Relaxed structures from a DFT study of the coincidence interface of Si-terminated CoSi2(111) with Ru(0001)

They can include metastable forms and reference structures, such as a clean host or a free molecule. Learned potentials proposed many of the starting structures, and made any amorphous part.

A slab (Co21Ru52Si42), relaxed in r2SCAN with the first 13 atoms held:
115
Lattice="9.3964 3.255 0 -7.5171 6.51 0 0 0 28.8769" pbc="T T F"
Ru -0.004 0.004 22.877
Ru -1.594 2.258 22.877
Ru 1.153 2.508 22.877
Ru 3.899 2.759 22.877
Ru 6.646 3.009 22.877
Ru -3.184 4.511 22.877
Ru -0.438 4.762 22.877
Ru 2.309 5.012 22.877
Ru 5.056 5.263 22.877
Ru -4.774 6.765 22.877
Ru -2.028 7.015 22.877
Ru 0.719 7.266 22.877
Ru 3.465 7.516 22.877
Si 1.45 1.507 7.185
Si -4.201 4.755 7.185
Si -0.438 4.762 7.161
Si 3.319 4.773 7.197
Si 7.09 4.758 7.197
Si -2.326 8.01 7.197
Si 1.438 8.024 7.185
Co -2.305 3.672 7.836
Co 1.44 3.69 7.836
Co 5.2 3.677 7.849
Co -0.448 6.924 7.836
Co -0.421 0.432 7.868
Co -4.196 6.913 7.868
Co 3.304 6.941 7.868
Si 3.317 2.588 8.601
Si 7.085 2.59 8.601
Si 5.199 5.852 8.601
Si -0.425 2.6 8.656
Si -6.076 5.847 8.673
Si -2.316 5.832 8.656
Si 1.429 5.854 8.656
Si -0.404 0.448 10.148
Si -2.282 3.668 10.116
Si 1.432 3.711 10.116
Si 5.2 3.677 10.123
Si -4.191 6.889 10.148
Si -0.463 6.906 10.116
Si 3.282 6.948 10.148
Co 3.282 2.567 10.9
Co 7.121 2.57 10.9
Co 5.198 5.893 10.9
Co -0.394 2.63 10.996
Co -6.076 5.847 11.007
Co -2.306 5.79 10.996
Co 1.387 5.865 10.996
Si 3.312 4.766 11.593
Si 7.088 4.768 11.593
Si -2.316 8.007 11.593
Si 1.42 1.492 11.807
Si -4.198 4.788 11.807
Si 1.466 8.005 11.807
Si -0.438 4.762 11.858
Si 3.285 2.535 13.149
Si 7.146 2.589 13.149
Si 5.169 5.906 13.149
Si -0.424 2.625 13.282
Si -6.076 5.847 13.262
Si -2.295 5.819 13.282
Si 1.406 5.841 13.282
Co 3.345 4.71 13.825
Co 7.023 4.767 13.825
Co -2.284 8.063 13.825
Co 1.358 1.424 14.279
Co -4.226 4.876 14.279
Co 1.555 7.985 14.279
Co -0.438 4.762 14.418
Si -2.47 3.538 14.709
Si 1.639 3.614 14.709
Si 5.2 3.677 14.689
Si 8.743 3.674 14.744
Si 3.431 6.746 14.744
Si -4.091 7.12 14.744
Si -0.481 7.134 14.709
Ru -6.076 5.847 16.155
Ru 2.522 1.877 16.643
Ru 5.355 2.072 16.564
Ru 3.733 4.345 16.564
Ru 6.512 4.613 16.564
Ru 4.981 6.896 16.643
Ru 0.581 8.767 16.643
Ru -0.091 1.625 16.69
Ru -3.328 6.03 16.69
Ru 2.106 6.63 16.69
Ru -1.666 3.876 16.815
Ru 0.944 4.141 16.815
Ru -0.59 6.268 16.815
Ru 3.911 2.77 18.691
Ru 6.63 3.014 18.691
Ru 5.059 5.247 18.691
Ru -7.501 6.508 18.693
Ru -4.79 6.751 18.693
Ru 3.461 7.537 18.693
Ru -1.596 2.23 18.763
Ru 1.168 2.5 18.797
Ru -3.199 4.503 18.797
Ru 2.333 5.025 18.763
Ru -2.051 7.03 18.763
Ru 0.719 7.283 18.797
Ru -0.438 4.762 18.92
Ru 5.339 2.103 20.842
Ru 3.768 4.343 20.842
Ru 6.493 4.584 20.842
Ru -6.076 5.847 20.832
Ru -0.142 1.572 20.861
Ru 2.611 1.829 20.851
Ru -1.76 3.817 20.878
Ru 1.041 4.089 20.878
Ru -3.348 6.101 20.861
Ru -0.594 6.379 20.878
Ru 2.177 6.613 20.861
Ru 4.894 6.843 20.851
Ru 0.578 8.869 20.851

A slab (Co22Ru52Si44), relaxed in r2SCAN with the first 13 atoms held:
118
Lattice="9.3964 3.255 0 -7.5171 6.51 0 0 0 28.8769" pbc="T T F"
Ru -1.597 2.257 22.877
Ru 1.149 2.507 22.877
Ru 3.896 2.757 22.877
Ru 6.642 3.008 22.877
Ru 9.389 3.258 22.877
Ru -3.188 4.51 22.877
Ru -0.441 4.76 22.877
Ru 2.306 5.011 22.877
Ru 5.052 5.261 22.877
Ru -4.778 6.763 22.877
Ru -2.031 7.014 22.877
Ru 0.716 7.264 22.877
Ru 3.462 7.515 22.877
Si 0.94 1.38 6.846
Si -0.952 4.61 6.833
Si 6.561 4.622 6.832
Si 0.95 7.866 6.839
Si -4.732 4.625 6.868
Si 2.819 4.611 6.861
Si -2.816 7.868 6.861
Co -2.852 3.535 7.482
Co 0.935 3.548 7.531
Co 4.701 3.528 7.532
Co 8.449 3.541 7.464
Co -4.711 6.798 7.53
Co -0.922 6.77 7.508
Co 2.805 6.767 7.564
Si 6.587 2.432 8.278
Si -0.96 2.457 8.253
Si 2.814 2.455 8.31
Si -2.818 5.708 8.275
Si 4.692 5.694 8.319
Si 2.8 8.958 8.281
Si 0.932 5.697 8.371
Si -2.836 3.546 9.75
Si 8.45 3.549 9.739
Si 0.935 3.545 9.797
Si 4.713 3.522 9.804
Si -4.707 6.798 9.795
Si -0.914 6.776 9.791
Si 2.794 6.774 9.829
Co 6.619 2.429 10.59
Co -0.96 2.469 10.568
Co 2.818 2.476 10.639
Co -2.8 5.7 10.582
Co 2.757 8.956 10.59
Co 4.71 5.692 10.683
Co 0.941 5.683 10.755
Si 0.953 1.333 11.336
Si 6.596 4.557 11.302
Si -4.721 4.682 11.284
Si -2.827 7.867 11.355
Si -0.949 4.638 11.456
Si 2.762 4.581 11.47
Si 0.95 7.821 11.491
Si -0.721 2.481 12.736
Si 6.579 2.285 12.752
Si -2.814 5.742 12.829
Si 4.254 5.866 12.831
Si 2.761 8.956 12.84
Si 2.814 2.446 12.893
Si 0.878 5.655 13.114
Co -2.96 2.607 13.242
Co -4.738 4.698 13.55
Co 0.963 1.342 13.658
Co -2.768 7.853 13.683
Co -1.052 4.429 13.911
Co 0.796 7.843 13.959
Co 2.826 4.711 14.143
Si 1.005 3.406 14.602
Si -1.083 6.642 14.586
Si -4.713 6.794 14.558
Si 2.842 7.036 14.639
Co 6.572 3.284 14.659
Si 9.018 3.248 14.841
Si -1.625 2.156 14.95
Si 4.094 2.968 14.936
Si -3.075 4.328 14.937
Si 5.147 5.14 14.929
Ru 1.287 0.955 16.476
Ru -4.702 5.166 16.472
Ru -3.451 7.653 16.52
Ru -0.305 3.249 16.611
Ru 2.42 3.491 16.632
Ru -1.806 5.444 16.61
Ru 3.565 5.876 16.642
Ru -0.692 7.985 16.575
Ru 1.971 8.154 16.617
Ru 0.873 5.682 16.673
Ru -3.07 2.909 16.8
Ru 5.26 3.663 16.846
Ru 7.9 3.933 16.805
Ru 1.142 2.484 18.7
Ru -0.44 4.775 18.741
Ru -4.789 6.762 18.653
Ru -2.035 7.035 18.695
Ru 0.702 7.26 18.721
Ru 3.471 7.525 18.71
Ru -1.573 2.288 18.833
Ru 3.862 2.717 18.768
Ru -3.209 4.562 18.771
Ru 2.283 5.011 18.754
Ru 5.013 5.273 18.839
Ru -7.475 6.516 18.754
Ru 6.659 2.967 18.862
Ru 1.312 0.927 20.848
Ru -4.653 5.196 20.845
Ru -3.484 7.659 20.849
Ru 2.022 8.183 20.848
Ru -3.051 2.947 20.869
Ru -0.276 3.185 20.863
Ru 2.44 3.415 20.851
Ru 5.182 3.66 20.874
Ru 7.969 3.93 20.871
Ru -1.89 5.441 20.851
Ru 0.857 5.685 20.853
Ru 3.588 5.944 20.867
Ru -0.732 7.903 20.867

A slab (Co24Ru52Si48), relaxed in r2SCAN with the first 13 atoms held:
124
Lattice="9.3964 3.255 0 -7.5171 6.51 0 0 0 28.8769" pbc="T T F"
Ru 0 0 22.877
Ru -1.59 2.253 22.877
Ru 1.156 2.504 22.877
Ru 3.903 2.754 22.877
Ru 6.65 3.005 22.877
Ru -3.18 4.507 22.877
Ru -0.434 4.757 22.877
Ru 2.313 5.008 22.877
Ru 5.06 5.258 22.877
Ru -4.77 6.76 22.877
Ru -2.024 7.011 22.877
Ru 0.723 7.261 22.877
Ru 3.469 7.512 22.877
Si -1.785 2.323 5.783
Si 1.99 2.334 5.8
Si 5.743 2.322 5.802
Si -3.666 5.598 5.797
Si 0.105 5.582 5.787
Si 3.87 5.59 5.789
Si 1.974 8.831 5.788
Co 0.102 1.239 6.43
Co -1.789 4.5 6.429
Co 5.744 4.493 6.448
Co 1.996 4.505 6.458
Co 0.105 7.736 6.462
Co -3.659 7.768 6.483
Co 3.853 7.762 6.463
Si -3.665 3.415 7.229
Si 0.099 3.416 7.168
Si 7.623 3.401 7.227
Si -5.539 6.673 7.235
Si -1.782 6.665 7.238
Si 3.87 3.424 7.269
Si 1.988 6.67 7.253
Si 0.104 1.254 8.707
Si -1.808 4.497 8.712
Si 2.004 4.516 8.733
Si 5.76 4.487 8.733
Si 0.104 7.726 8.747
Si 3.852 7.774 8.743
Si -3.663 7.783 8.764
Co -3.688 3.407 9.537
Co 0.11 3.437 9.462
Co 7.659 3.379 9.536
Co -1.8 6.651 9.543
Co 3.872 3.452 9.603
Co -5.559 6.7 9.558
Co 2.004 6.664 9.587
Si -1.772 2.323 10.207
Si 1.999 2.346 10.316
Si 5.755 2.327 10.287
Si -3.698 5.592 10.319
Si 0.103 5.605 10.31
Si 3.847 5.595 10.4
Si 2.013 8.816 10.377
Si 0.163 3.443 11.674
Si -3.7 3.401 11.78
Si 7.754 3.363 11.815
Si -5.577 6.714 11.842
Si -1.826 6.684 11.794
Si 3.761 3.487 11.9
Si 1.996 6.661 11.88
Co -1.748 2.319 12.482
Co 5.72 2.334 12.605
Co 1.961 2.357 12.679
Co -3.745 5.533 12.686
Co 0.056 5.664 12.65
Co 2.066 8.775 12.777
Si 5.819 4.486 12.996
Co 3.844 5.706 12.972
Si -1.846 4.495 13.068
Si 0.046 7.811 13.325
Si -3.645 7.828 13.381
Co 0.008 3.466 13.87
Si 2.163 4.489 14.296
Co -5.371 6.653 14.268
Co 1.735 6.697 14.407
Si 3.779 7.616 14.476
Si -1.655 2.187 14.775
Si 5.661 2.394 14.812
Si -3.239 5.641 14.84
Si 1.508 2.245 14.906
Si -0.339 5.426 14.878
Si 1.758 9.502 14.85
Si 5.019 5.243 14.996
Ru -3.51 7.693 16.189
Ru -3.003 2.952 16.641
Ru -0.276 3.221 16.572
Ru 2.502 3.48 16.634
Ru 7.951 3.902 16.598
Ru -4.679 5.2 16.614
Ru 3.5 5.986 16.588
Ru -0.71 7.934 16.641
Ru 1.294 0.831 16.711
Ru 5.196 3.645 16.722
Ru -1.867 5.466 16.692
Ru 1.997 8.102 16.719
Ru 0.937 5.715 16.776
Ru -1.58 2.259 18.734
Ru 1.159 2.515 18.728
Ru 3.879 2.718 18.742
Ru -2.046 7.056 18.72
Ru 6.666 2.98 18.752
Ru 9.371 3.257 18.782
Ru -3.198 4.518 18.758
Ru -0.43 4.727 18.779
Ru 2.346 4.984 18.793
Ru 5.063 5.289 18.772
Ru -4.748 6.764 18.761
Ru 0.702 7.269 18.812
Ru 3.487 7.504 18.772
Ru 5.2 3.668 20.848
Ru -1.887 5.435 20.847
Ru 1.302 0.925 20.856
Ru -3.025 2.928 20.853
Ru -0.288 3.157 20.851
Ru 2.459 3.407 20.864
Ru 7.944 3.933 20.857
Ru -4.623 5.176 20.868
Ru 0.869 5.66 20.862
Ru 3.624 5.931 20.86
Ru -3.468 7.677 20.852
Ru -0.739 7.932 20.869
Ru 2.025 8.182 20.861

A slab (Co25Ru52Si50), relaxed in r2SCAN with the first 13 atoms held:
127
Lattice="9.3964 3.255 0 -7.5171 6.51 0 0 0 28.8769" pbc="T T F"
Ru 0 0 22.877
Ru -1.59 2.253 22.877
Ru 1.156 2.504 22.877
Ru 3.903 2.754 22.877
Ru 6.65 3.005 22.877
Ru -3.18 4.507 22.877
Ru -0.434 4.757 22.877
Ru 2.313 5.008 22.877
Ru 5.06 5.258 22.877
Ru -4.77 6.76 22.877
Ru -2.024 7.011 22.877
Ru 0.723 7.261 22.877
Ru 3.469 7.512 22.877
Si -1.314 1.25 5.45
Si -1.323 7.76 5.443
Si 2.446 7.766 5.445
Si 2.44 1.256 5.452
Si -3.192 4.503 5.454
Si 0.564 4.511 5.452
Si 4.322 4.508 5.461
Co -1.308 3.418 6.125
Co 2.439 3.426 6.128
Co 6.202 3.417 6.117
Co -6.952 6.678 6.115
Co -3.204 6.674 6.115
Co 0.563 6.684 6.105
Co 4.323 6.681 6.124
Si 0.566 2.334 6.924
Si 4.32 2.335 6.909
Si -5.078 5.594 6.928
Si -1.315 5.595 6.893
Si 2.439 5.598 6.911
Si 6.204 5.589 6.898
Si 0.566 8.849 6.92
Si -1.307 3.425 8.399
Si 2.437 3.422 8.407
Si 6.212 3.417 8.396
Si -6.948 6.672 8.394
Si -3.205 6.678 8.394
Si 0.562 6.692 8.385
Si 4.321 6.678 8.399
Co 4.325 2.334 9.221
Co -1.312 5.604 9.204
Co 2.432 5.608 9.227
Co 6.208 5.589 9.213
Co 0.579 8.851 9.246
Co 0.559 2.318 9.253
Co -5.083 5.594 9.265
Si -1.308 1.25 10.013
Si 2.449 1.266 9.999
Si -3.194 4.514 9.961
Si 0.572 4.488 9.973
Si 4.302 4.505 9.954
Si -1.318 7.773 9.992
Si 2.449 7.759 10.011
Si -1.313 5.582 11.407
Si 6.212 5.606 11.412
Si 0.577 2.325 11.518
Si 4.285 2.355 11.47
Si -5.078 5.597 11.514
Si 2.438 5.572 11.478
Si 0.601 8.854 11.478
Co 4.265 4.548 12.317
Co 2.489 1.299 12.423
Co 0.569 4.449 12.355
Co -3.167 4.519 12.368
Co -1.273 7.758 12.393
Co -1.341 1.211 12.49
Co 2.447 7.797 12.555
Si 6.082 3.414 12.723
Si 0.615 6.591 12.751
Si 0.654 0.246 12.921
Si -1.28 3.421 12.926
Si -3.219 6.692 12.912
Si 4.323 6.7 12.886
Si 2.447 3.469 13.279
Co 6.124 5.593 13.742
Co -1.302 5.634 13.768
Si 2.611 1.316 14.672
Co 6.774 3.139 14.712
Si 0.489 4.449 14.705
Si -3.215 4.517 14.742
Si 4.294 4.587 14.707
Co 0.614 7.402 14.722
Si -1.85 7.59 14.824
Si -1.435 2.036 14.946
Si 3.013 7.284 14.858
Si 1.541 9.501 14.922
Ru 2.46 3.422 15.978
Ru -4.682 5.155 16.515
Ru -1.849 5.467 16.536
Ru 1.289 0.907 16.595
Ru -3.054 2.897 16.572
Ru -0.235 3.185 16.615
Ru 3.611 5.866 16.646
Ru -3.494 7.691 16.592
Ru 5.207 3.651 16.713
Ru 0.877 5.706 16.685
Ru 7.92 3.909 16.845
Ru -0.665 7.975 16.789
Ru 1.996 8.154 16.797
Ru 1.187 2.505 18.704
Ru 3.868 2.756 18.714
Ru -3.187 4.52 18.682
Ru -0.437 4.761 18.707
Ru 2.314 4.974 18.726
Ru -4.786 6.753 18.701
Ru 0.028 0.021 18.823
Ru -1.598 2.305 18.787
Ru 5.062 5.246 18.752
Ru -2.033 6.99 18.751
Ru 3.516 7.504 18.778
Ru 6.62 3 18.868
Ru 0.728 7.239 18.857
Ru -0.272 3.184 20.847
Ru 2.454 3.415 20.829
Ru -4.606 5.183 20.844
Ru -1.887 5.409 20.846
Ru -3.482 7.675 20.847
Ru 1.325 0.933 20.861
Ru -3.047 2.945 20.852
Ru 5.172 3.677 20.875
Ru 7.954 3.942 20.876
Ru 0.867 5.643 20.867
Ru 3.616 5.912 20.859
Ru -0.736 7.909 20.878
Ru 2.046 8.181 20.874

A slab (Co26Ru52Si52), relaxed in r2SCAN with the first 13 atoms held:
130
Lattice="9.3964 3.255 0 -7.5171 6.51 0 0 0 28.8769" pbc="T T F"
Ru 0 0 22.877
Ru -1.59 2.253 22.877
Ru 1.156 2.504 22.877
Ru 3.903 2.754 22.877
Ru 6.65 3.005 22.877
Ru -3.18 4.507 22.877
Ru -0.434 4.757 22.877
Ru 2.313 5.008 22.877
Ru 5.06 5.258 22.877
Ru -4.77 6.76 22.877
Ru -2.024 7.011 22.877
Ru 0.723 7.261 22.877
Ru 3.469 7.512 22.877
Si 5.202 2.546 5.247
Si -4.201 5.8 5.249
Si -0.427 5.797 5.249
Si -2.317 2.55 5.258
Si 1.444 2.543 5.259
Si 3.328 5.796 5.257
Si 1.44 9.059 5.25
Co -0.443 1.464 5.927
Co 3.325 1.457 5.916
Co -2.316 4.724 5.91
Co 1.456 4.713 5.926
Co 5.206 4.715 5.918
Co -0.436 7.968 5.919
Co 3.315 7.967 5.912
Si -4.195 3.635 6.695
Si -0.434 3.636 6.69
Si 3.331 3.623 6.717
Si 7.08 3.628 6.707
Si -6.078 6.885 6.691
Si -2.316 6.887 6.711
Si 1.442 6.883 6.707
Si 3.323 1.445 8.197
Si -0.448 1.471 8.203
Si -2.315 4.732 8.19
Si 1.467 4.713 8.203
Si 5.209 4.715 8.2
Si -0.44 7.97 8.189
Si 3.31 7.964 8.192
Co -4.192 3.644 9.005
Co 3.353 3.608 9.038
Co 7.073 3.613 9.033
Co -0.434 3.658 9
Co -6.091 6.876 8.999
Co -2.302 6.893 9.038
Co 1.424 6.884 9.033
Si -2.322 2.546 9.734
Si 3.326 5.797 9.716
Si 5.21 2.534 9.833
Si 1.452 2.552 9.758
Si -4.186 5.809 9.763
Si -0.449 5.811 9.819
Si 1.435 9.043 9.803
Si -0.439 3.641 11.199
Si -6.088 6.89 11.191
Si -4.196 3.648 11.262
Si 3.346 3.621 11.3
Si 7.085 3.566 11.26
Si -2.287 6.915 11.294
Si 1.366 6.911 11.273
Co -2.3 2.495 12.041
Co 3.258 5.825 11.973
Co 1.445 2.56 12.115
Co -4.177 5.885 12.089
Co 5.241 2.522 12.324
Co -0.494 5.823 12.303
Co 1.44 9.009 12.251
Si -0.444 1.454 12.678
Si 3.342 1.52 12.716
Si -2.411 4.638 12.72
Si 1.482 4.693 12.698
Si 5.138 4.788 12.682
Si 3.412 7.952 12.709
Si -0.416 7.937 13.012
Co -0.434 3.598 13.492
Co -6.081 6.975 13.481
Co 7.079 3.684 13.623
Co 1.505 6.807 13.717
Co -2.425 6.829 13.957
Si 1.294 2.556 14.609
Si 1.51 9.331 14.64
Si -0.444 5.586 14.673
Si -1.69 2.271 14.781
Si 5.479 2.418 14.761
Si -3.093 4.601 14.94
Si -4.504 6.705 14.916
Si 2.313 5.022 14.953
Si 5.091 5.064 14.957
Si 3.428 7.471 14.975
Ru 1.251 0.892 16.418
Ru -0.267 3.24 16.456
Ru 7.911 3.866 16.529
Ru -3.026 2.923 16.621
Ru 2.469 3.361 16.59
Ru -4.623 5.16 16.684
Ru -1.835 5.511 16.669
Ru 0.839 5.736 16.674
Ru 3.633 5.889 16.696
Ru -3.378 7.733 16.655
Ru -0.729 7.908 16.694
Ru 1.954 8.161 16.658
Ru 5.191 3.617 16.761
Ru 0.003 0.019 18.692
Ru -1.564 2.255 18.71
Ru 1.137 2.485 18.657
Ru -0.424 4.736 18.731
Ru -4.785 6.779 18.742
Ru 3.861 2.746 18.779
Ru 6.684 2.997 18.77
Ru -3.163 4.509 18.789
Ru 2.306 4.98 18.788
Ru 5.081 5.264 18.818
Ru -2.023 7.031 18.785
Ru 0.719 7.265 18.806
Ru 3.452 7.507 18.803
Ru 1.289 0.926 20.844
Ru -3.015 2.922 20.863
Ru -0.283 3.16 20.854
Ru 2.436 3.406 20.865
Ru 5.207 3.67 20.865
Ru 7.964 3.938 20.85
Ru -4.629 5.181 20.862
Ru -1.873 5.423 20.863
Ru 0.868 5.665 20.864
Ru 3.61 5.921 20.863
Ru -3.484 7.673 20.867
Ru -0.722 7.934 20.868
Ru 2.022 8.199 20.864

A slab (Co20Ru52Si40), relaxed in r2SCAN with the first 13 atoms held:
112
Lattice="9.3964 3.255 0 -7.5171 6.51 0 0 0 28.8769" pbc="T T F"
Ru -1.6 2.255 22.877
Ru 1.147 2.506 22.877
Ru 3.893 2.756 22.877
Ru 6.64 3.006 22.877
Ru 9.387 3.257 22.877
Ru -3.19 4.509 22.877
Ru -0.443 4.759 22.877
Ru 2.303 5.009 22.877
Ru 5.05 5.26 22.877
Ru -4.78 6.762 22.877
Ru -2.034 7.013 22.877
Ru 0.713 7.263 22.877
Ru 3.46 7.513 22.877
Si 0.294 0.589 7.476
Si -1.613 3.863 7.489
Si 2.197 3.878 7.49
Si 5.973 3.874 7.534
Si -3.453 7.139 7.467
Si 0.332 7.131 7.52
Si 4.069 7.094 7.508
Co 0.29 2.777 8.088
Co 4.086 2.809 8.148
Co -5.324 6.008 8.106
Co -1.584 6.061 8.122
Co 7.839 2.779 8.221
Co 2.207 6.026 8.21
Co 5.929 6.021 8.248
Si 2.185 1.685 8.809
Si 0.283 4.947 8.865
Si -3.441 4.952 8.938
Si -1.571 1.698 8.957
Si 4.07 4.949 9.032
Si -1.564 8.216 8.956
Si 2.201 8.203 8.955
Si 0.269 2.774 10.355
Si 4.086 2.782 10.413
Si -5.323 5.968 10.387
Si -1.582 6.066 10.405
Si 7.847 2.801 10.5
Si 5.933 6.018 10.528
Si 2.206 6.051 10.476
Co 2.172 1.631 11.079
Co 0.262 4.974 11.153
Co -1.533 1.734 11.29
Co -3.433 4.942 11.264
Co -1.587 8.249 11.313
Co 2.216 8.19 11.296
Co 4.048 4.905 11.476
Si 2.088 3.813 11.685
Si -3.448 7.098 11.88
Si 0.301 0.603 12.032
Si 0.328 7.121 12.023
Si -1.532 3.872 12.077
Si 6.046 3.94 12.116
Si 4.093 7.147 12.126
Si 2.24 1.673 13.277
Si 0.397 4.968 13.415
Si -3.336 4.907 13.504
Si -1.262 8.412 13.528
Si -1.432 1.772 13.648
Si 2.186 8.229 13.595
Co 2.497 3.883 13.825
Si 4.437 5.175 13.769
Co 0.457 0.624 14.381
Co 0.353 7.045 14.387
Co 6.168 3.944 14.499
Co -1.395 4.017 14.468
Co 4.178 7.325 14.515
Si 0.725 2.849 14.828
Si 2.275 5.897 14.828
Si -1.968 6.526 14.835
Si 4.134 2.767 14.855
Si -4.86 6.444 14.867
Ru 2.023 8.255 16.211
Ru 7.944 3.938 16.521
Ru -3.457 7.622 16.537
Ru -3.067 2.914 16.553
Ru 2.434 3.479 16.58
Ru -0.678 7.954 16.596
Ru 1.276 0.94 16.695
Ru 0.798 5.73 16.703
Ru 3.679 5.991 16.729
Ru -0.382 3.249 16.79
Ru 5.231 3.728 16.755
Ru -4.624 5.103 16.782
Ru -1.879 5.305 16.789
Ru -1.631 2.204 18.726
Ru 3.865 2.738 18.747
Ru 6.68 2.998 18.719
Ru 2.299 5.018 18.743
Ru -2.033 7.04 18.745
Ru 0.717 7.304 18.707
Ru 1.854 9.743 18.696
Ru 1.176 2.515 18.761
Ru -3.188 4.472 18.806
Ru -0.426 4.775 18.832
Ru 5.058 5.271 18.79
Ru -4.758 6.773 18.767
Ru 3.42 7.52 18.766
Ru 5.196 3.661 20.845
Ru 2 8.193 20.847
Ru 1.286 0.915 20.856
Ru -3.03 2.905 20.864
Ru -0.301 3.156 20.853
Ru 2.453 3.429 20.851
Ru 7.953 3.915 20.852
Ru -4.643 5.178 20.866
Ru -1.9 5.446 20.867
Ru 0.88 5.698 20.866
Ru 3.595 5.927 20.859
Ru -3.478 7.689 20.852
Ru -0.725 7.936 20.858

A slab (Co21Ru52Si42), relaxed in r2SCAN with the first 13 atoms held:
115
Lattice="9.3964 3.255 0 -7.5171 6.51 0 0 0 28.8769" pbc="T T F"
Ru -1.595 2.255 22.877
Ru 1.152 2.505 22.877
Ru 3.899 2.755 22.877
Ru 6.645 3.006 22.877
Ru 9.392 3.256 22.877
Ru -3.185 4.508 22.877
Ru -0.438 4.758 22.877
Ru 2.308 5.009 22.877
Ru 5.055 5.259 22.877
Ru -4.775 6.761 22.877
Ru -2.028 7.012 22.877
Ru 0.718 7.262 22.877
Ru 3.465 7.513 22.877
Si 1.296 0.919 7.228
Si -4.345 4.181 7.189
Si -0.583 4.178 7.203
Si 3.172 4.168 7.189
Si 6.942 4.174 7.189
Si -2.458 7.428 7.203
Si 1.293 7.427 7.203
Co -2.47 3.094 7.845
Co 5.063 3.094 7.845
Co 3.176 6.335 7.845
Co 1.293 3.091 7.876
Co 8.814 3.085 7.876
Co -4.338 6.346 7.876
Co -0.583 6.344 7.881
Si -0.593 2.007 8.646
Si 3.183 2.012 8.646
Si 3.178 8.504 8.646
Si -2.461 5.258 8.669
Si 1.297 5.261 8.669
Si 5.055 5.259 8.66
Si -0.585 8.514 8.669
Si -2.488 3.093 10.129
Si 5.071 3.11 10.129
Si 3.186 6.32 10.129
Si 1.291 3.103 10.155
Si 8.804 3.077 10.155
Si -4.326 6.342 10.155
Si -0.583 6.344 10.168
Co -0.624 2.015 10.957
Co 3.206 2.034 10.957
Co -2.458 5.241 10.985
Co 1.31 5.272 10.985
Co 5.055 5.259 10.988
Co -0.6 8.519 10.985
Co 3.186 8.473 10.957
Si 1.296 0.919 11.582
Si -4.326 4.159 11.795
Si -0.56 4.182 11.773
Si 3.181 4.195 11.795
Si 6.914 4.168 11.795
Si -2.467 7.405 11.773
Si 1.278 7.445 11.773
Si -0.609 1.985 13.202
Si 3.172 2.036 13.202
Si -2.446 5.214 13.24
Si 1.328 5.296 13.24
Si 5.055 5.259 13.242
Si -0.63 8.523 13.24
Si 3.205 8.501 13.202
Co 1.296 0.919 13.805
Co -0.477 4.191 14.147
Co -2.501 7.329 14.147
Co 1.229 7.512 14.147
Co -4.259 4.123 14.229
Co 6.849 4.128 14.229
Co 3.179 4.271 14.229
Si 4.935 2.927 14.691
Si -2.262 3.066 14.691
Si -0.583 6.344 14.673
Si 3.096 6.529 14.691
Si 1.293 2.919 14.78
Si 8.962 3.171 14.78
Si -4.487 6.432 14.78
Ru 1.296 0.919 16.514
Ru -1.887 5.388 16.546
Ru 0.897 5.693 16.546
Ru -0.759 7.952 16.546
Ru -0.342 3.179 16.642
Ru -3.444 7.718 16.642
Ru 2.038 8.135 16.642
Ru 2.526 3.45 16.715
Ru 7.887 3.973 16.715
Ru -4.643 5.099 16.715
Ru -3.122 2.95 16.783
Ru 5.265 3.73 16.783
Ru 3.626 5.842 16.783
Ru 1.14 2.484 18.714
Ru -0.437 4.774 18.67
Ru -7.498 6.512 18.714
Ru -4.788 6.782 18.714
Ru -2.016 7.003 18.67
Ru 0.704 7.256 18.67
Ru -1.591 2.27 18.781
Ru 3.91 2.744 18.781
Ru 6.67 2.982 18.774
Ru -3.177 4.542 18.774
Ru 2.275 4.999 18.774
Ru 3.449 7.508 18.781
Ru 5.055 5.259 18.885
Ru 1.296 0.919 20.836
Ru -0.279 3.186 20.847
Ru -1.87 5.44 20.85
Ru 0.844 5.682 20.85
Ru -3.47 7.66 20.847
Ru -0.723 7.911 20.85
Ru 2.001 8.186 20.847
Ru -3.028 2.945 20.877
Ru 2.443 3.407 20.855
Ru 5.214 3.651 20.877
Ru 7.965 3.923 20.855
Ru -4.639 5.192 20.855
Ru 3.583 5.926 20.877
